Relaxed structures: Im-3m K(100) on R-3c LaAlO3(01-12)

1 cell of K(100) on 1 of LaAlO3(01-12), with [010] along [01-1-1]; the film is strained by +0.9% and +0.7% in the plane and −0.5% along its normal. The learned potential PET-MAD placed the film on the substrate, for up to three pairs of terminations. DFT then relaxed up to 6 Å on each side of the interface, with the rest of the substrate held and the rest of the film rigid, and the same atoms of each slab alone.

The interface (Al10K5La10O30), relaxed in r2SCAN+rVV10:
55
Lattice="5.3394 0 0 0 5.3496 0 0 0 43.2" pbc="T T F"
O 5.307 0.325 7.049
La 5.307 2.429 7.322
O 1.272 3.896 8.842
O 3.967 3.921 8.833
Al 5.299 5.266 8.842
O 1.316 1.389 9.083
O 3.975 1.41 9.085
Al 2.634 2.71 9.166
La 2.624 0.03 10.782
O 5.309 5.194 10.813
La 5.296 2.684 10.907
O 2.642 2.849 10.935
O 3.899 1.262 12.655
O 1.229 1.413 12.655
Al 5.309 0 12.761
Al 2.639 2.675 12.761
O 4.049 3.937 12.867
O 1.38 4.087 12.867
La 2.644 0 14.651
O 5.314 0.15 14.651
O 2.644 2.524 14.651
La 5.314 2.675 14.651
O 1.239 3.937 16.434
O 3.909 4.087 16.434
Al 5.319 0 16.54
Al 2.649 2.675 16.54
O 1.39 1.262 16.646
O 4.06 1.413 16.646
La 2.654 0 18.43
La 5.324 2.675 18.43
O 2.654 2.825 18.43
O 5.324 5.199 18.43
O 3.919 1.262 20.213
O 1.249 1.413 20.213
Al 5.328 0.002 20.328
Al 2.659 2.676 20.303
O 4.063 3.947 20.43
O 1.395 4.091 20.439
O 2.661 2.518 22.168
La 0 2.673 22.187
O 5.325 0.148 22.252
La 2.67 5.34 22.265
Al 2.665 2.662 23.967
O 1.322 3.967 24.011
O 3.985 3.986 24.015
Al 5.335 0.035 24.209
O 1.327 1.405 24.221
O 4.024 1.427 24.223
La 5.335 2.8 25.809
O 5.335 5.113 26.064
K 2.666 0.058 26.17
K 5.336 5.289 28.753
K 2.666 2.53 30.929
K 5.337 5.199 33.564
K 2.667 2.528 36.199

The strained slab of Im-3m K(100) alone (K5), relaxed in r2SCAN+rVV10:
5
Lattice="5.3394 0 0 0 5.3496 0 0 0 24" pbc="T T F"
K 2.679 2.441 6.723
K 5.335 5.118 9.406
K 2.661 2.451 12.007
K 5.331 5.121 14.642
K 2.662 2.45 17.277
